Relaxed crystal structures

Nb2CBi2 (P-3m1), relaxed in r2SCAN:
{"group": "P-3m1", "cell": {"a": 3.346, "c": 10.952}, "sites": [["C", "1a", 0, 0, 0], ["Nb", "2d", "1/3", "2/3", 0.099], ["Bi", "2d", "2/3", "1/3", 0.3199]]}

Nb2Pb2C (P-3m1), relaxed in r2SCAN:
{"group": "P-3m1", "cell": {"a": 3.244, "c": 11.317}, "sites": [["C", "1a", 0, 0, 0], ["Nb", "2d", "1/3", "2/3", 0.1025], ["Pb", "2d", "2/3", "1/3", 0.3327]]}

KNb2CS2 (P-3m1), relaxed in r2SCAN:
{"group": "P-3m1", "cell": {"a": 3.422, "c": 10.083}, "sites": [["C", "1a", 0, 0, 0], ["Nb", "2d", "1/3", "2/3", 0.1085], ["S", "2d", "2/3", "1/3", 0.27], ["K", "1b", 0, 0, 0.5]]}

KNb12C6O6 (P-31m), relaxed in r2SCAN:
{"group": "P-31m", "cell": {"a": 5.421, "c": 14.037}, "sites": [["K", "1b", 0, 0, 0.5], ["Nb", "6k", 0.3333, 0, 0.0907], ["Nb", "6k", 0.6649, 0, 0.2647], ["C", "2e", 0, 0, 0.1756], ["C", "4h", "1/3", "2/3", 0.1752], ["O", "6k", 0.3305, 0, 0.3447]]}

CsNb12C6O6 (P-31m), relaxed in r2SCAN:
{"group": "P-31m", "cell": {"a": 5.423, "c": 14.77}, "sites": [["Cs", "1b", 0, 0, 0.5], ["Nb", "6k", 0.3333, 0, 0.0862], ["Nb", "6k", 0.6655, 0, 0.2515], ["C", "2e", 0, 0, 0.1667], ["C", "4h", "1/3", "2/3", 0.1665], ["O", "6k", 0.3324, 0, 0.3276]]}

CsNb18C9O6 (P-31m), relaxed in r2SCAN:
{"group": "P-31m", "cell": {"a": 5.427, "c": 19.752}, "sites": [["Cs", "1b", 0, 0, 0.5], ["C", "1a", 0, 0, 0], ["C", "2c", "1/3", "2/3", 0], ["Nb", "6k", 0.3333, 0, 0.0625], ["Nb", "6k", 0.6666, 0, 0.1908], ["Nb", "6k", 0.3347, 0, 0.3144], ["C", "2e", 0, 0, 0.251], ["C", "4h", "1/3", "2/3", 0.2508], ["O", "6k", 0.6677, 0, 0.3711]]}

KNb24C12O8 (P-3m1), relaxed in r2SCAN:
{"group": "P-3m1", "cell": {"a": 6.264, "c": 19.081}, "sites": [["K", "1b", 0, 0, 0.5], ["C", "1a", 0, 0, 0], ["C", "3e", 0.5, 0, 0], ["Nb", "6i", 0.1667, 0.8333, 0.0648], ["Nb", "2d", "2/3", "1/3", 0.0648], ["Nb", "6i", 0.8331, 0.1669, 0.1969], ["Nb", "2d", "1/3", "2/3", 0.1969], ["C", "2c", 0, 0, 0.2594], ["C", "6i", 0.5005, 0.4995, 0.2596], ["Nb", "6i", 0.1673, 0.8327, 0.3251], ["Nb", "2d", "2/3", "1/3", 0.3267], ["O", "6i", 0.8351, 0.1649, 0.3838], ["O", "2d", "1/3", "2/3", 0.3824]]}

NaNb24C12O8 (P-3m1), relaxed in r2SCAN:
{"group": "P-3m1", "cell": {"a": 6.264, "c": 18.169}, "sites": [["Na", "1b", 0, 0, 0.5], ["C", "1a", 0, 0, 0], ["C", "3e", 0.5, 0, 0], ["Nb", "6i", 0.1666, 0.8334, 0.068], ["Nb", "2d", "2/3", "1/3", 0.0681], ["Nb", "6i", 0.833, 0.167, 0.2068], ["Nb", "2d", "1/3", "2/3", 0.2069], ["C", "2c", 0, 0, 0.2723], ["C", "6i", 0.5008, 0.4992, 0.2727], ["Nb", "6i", 0.1676, 0.8324, 0.3412], ["Nb", "2d", "2/3", "1/3", 0.3439], ["O", "6i", 0.8366, 0.1634, 0.4033], ["O", "2d", "1/3", "2/3", 0.4009]]}

CsTa6Nb12C9O6 (P-31m), relaxed in r2SCAN:
{"group": "P-31m", "cell": {"a": 5.413, "c": 19.718}, "sites": [["Cs", "1b", 0, 0, 0.5], ["C", "1a", 0, 0, 0], ["C", "2c", "1/3", "2/3", 0], ["Ta", "6k", 0.3333, 0, 0.0627], ["Nb", "6k", 0.6667, 0, 0.1897], ["Nb", "6k", 0.3346, 0, 0.3139], ["C", "2e", 0, 0, 0.2503], ["C", "4h", "1/3", "2/3", 0.2501], ["O", "6k", 0.6676, 0, 0.3709]]}

CsNb30C15O6 (P-31m), relaxed in r2SCAN:
{"group": "P-31m", "cell": {"a": 5.429, "c": 29.707}, "sites": [["Cs", "1b", 0, 0, 0.5], ["C", "1a", 0, 0, 0], ["C", "2c", "1/3", "2/3", 0], ["Nb", "6k", 0.3333, 0, 0.0419], ["Nb", "6k", 0.6667, 0, 0.1261], ["C", "2e", 0, 0, 0.1678], ["C", "4h", "1/3", "2/3", 0.1678], ["Nb", "6k", 0.3333, 0, 0.2095], ["Nb", "6k", 0.6664, 0, 0.2942], ["C", "2e", 0, 0, 0.3344], ["C", "4h", "1/3", "2/3", 0.3343], ["Nb", "6k", 0.3352, 0, 0.3766], ["O", "6k", 0.6676, 0, 0.4143]]}

CsNb30C15O6 (C2/m), relaxed in r2SCAN:
{"group": "C2/m", "cell": {"a": 5.407, "b": 9.384, "c": 29.897, "beta": 93.84}, "sites": [["Cs", "2d", 0, 0.5, 0.5], ["C", "2a", 0, 0, 0], ["Nb", "4i", 0.3535, 0, 0.0415], ["Nb", "8j", 0.3462, 0.3314, 0.0413], ["C", "8j", 0.03, 0.3331, 0.0831], ["Nb", "4i", 0.7068, 0, 0.1248], ["Nb", "8j", 0.7143, 0.3314, 0.125], ["C", "4i", 0.0599, 0, 0.1661], ["Nb", "4i", 0.411, 0, 0.2085], ["Nb", "8j", 0.404, 0.3312, 0.2067], ["C", "8j", 0.0884, 0.3328, 0.2485], ["Nb", "4i", 0.7696, 0, 0.2925], ["Nb", "8j", 0.7707, 0.3219, 0.2926], ["C", "8j", 0.4506, 0.3336, 0.3352], ["Nb", "4i", 0.1222, 0, 0.3765], ["Nb", "8j", 0.1375, 0.3303, 0.3781], ["O", "4i", 0.8085, 0, 0.4152], ["O", "8j", 0.813, 0.3344, 0.4146]]}

CsNb30C17O6 (C2/m), relaxed in r2SCAN:
{"group": "C2/m", "cell": {"a": 5.442, "b": 9.428, "c": 29.778, "beta": 93.59}, "sites": [["Cs", "2d", 0, 0.5, 0.5], ["C", "2a", 0, 0, 0], ["Nb", "4i", 0.3517, 0, 0.0414], ["Nb", "8j", 0.3453, 0.3312, 0.0414], ["C", "8j", 0.0284, 0.3333, 0.0831], ["Nb", "4i", 0.7049, 0, 0.125], ["Nb", "8j", 0.7117, 0.3312, 0.1251], ["C", "4i", 0.0564, 0, 0.1654], ["Nb", "4i", 0.4104, 0, 0.2072], ["Nb", "8j", 0.4009, 0.3303, 0.2072], ["C", "8j", 0.0844, 0.3333, 0.2471], ["Nb", "4i", 0.7562, 0, 0.2935], ["Nb", "8j", 0.773, 0.3275, 0.2936], ["C", "8j", 0.4477, 0.3328, 0.3352], ["C", "4i", 0.4498, 0, 0.3355], ["Nb", "4i", 0.1269, 0, 0.3753], ["Nb", "8j", 0.1304, 0.3325, 0.377], ["O", "4i", 0.8116, 0, 0.4143], ["O", "8j", 0.8072, 0.3359, 0.4142]]}

CsNb30C15O6 (Cm), relaxed in r2SCAN:
{"group": "Cm", "cell": {"a": 5.428, "b": 9.402, "c": 29.795, "beta": 93.42}, "sites": [["Cs", "2a", 0.1656, 0, 0.499], ["C", "2a", 0, 0, 0], ["C", "4b", 0, 0.3333, 0], ["Nb", "2a", 0.6804, 0, 0.0418], ["Nb", "4b", 0.6804, 0.3333, 0.0418], ["Nb", "2a", 0.3745, 0, 0.1259], ["Nb", "4b", 0.3745, 0.3333, 0.1259], ["C", "2a", 0.0548, 0, 0.1676], ["C", "4b", 0.0548, 0.3333, 0.1676], ["Nb", "2a", 0.7352, 0, 0.2093], ["Nb", "4b", 0.7351, 0.3333, 0.2093], ["Nb", "2a", 0.4298, 0, 0.2939], ["Nb", "4b", 0.4294, 0.3332, 0.2939], ["C", "2a", 0.1093, 0, 0.334], ["C", "4b", 0.1093, 0.3333, 0.3339], ["Nb", "2a", 0.788, 0, 0.3761], ["Nb", "4b", 0.7907, 0.3324, 0.3761], ["O", "2a", 0.4678, 0, 0.4138], ["O", "4b", 0.4693, 0.3339, 0.4139], ["Nb", "2a", 0.3196, 0, 0.9582], ["Nb", "4b", 0.3196, 0.3333, 0.9582], ["Nb", "2a", 0.6255, 0, 0.8741], ["Nb", "4b", 0.6255, 0.3333, 0.8741], ["C", "2a", 0.9452, 0, 0.8324], ["C", "4b", 0.9452, 0.3333, 0.8324], ["Nb", "2a", 0.2649, 0, 0.7907], ["Nb", "4b", 0.2649, 0.3333, 0.7907], ["Nb", "2a", 0.5709, 0, 0.7061], ["Nb", "4b", 0.5703, 0.3331, 0.7061], ["C", "2a", 0.8898, 0, 0.6661], ["C", "4b", 0.8912, 0.3329, 0.6661], ["Nb", "2a", 0.2106, 0, 0.6246], ["Nb", "4b", 0.2101, 0.3333, 0.6234], ["O", "2a", 0.5302, 0, 0.5862], ["O", "4b", 0.5318, 0.3339, 0.5862]]}
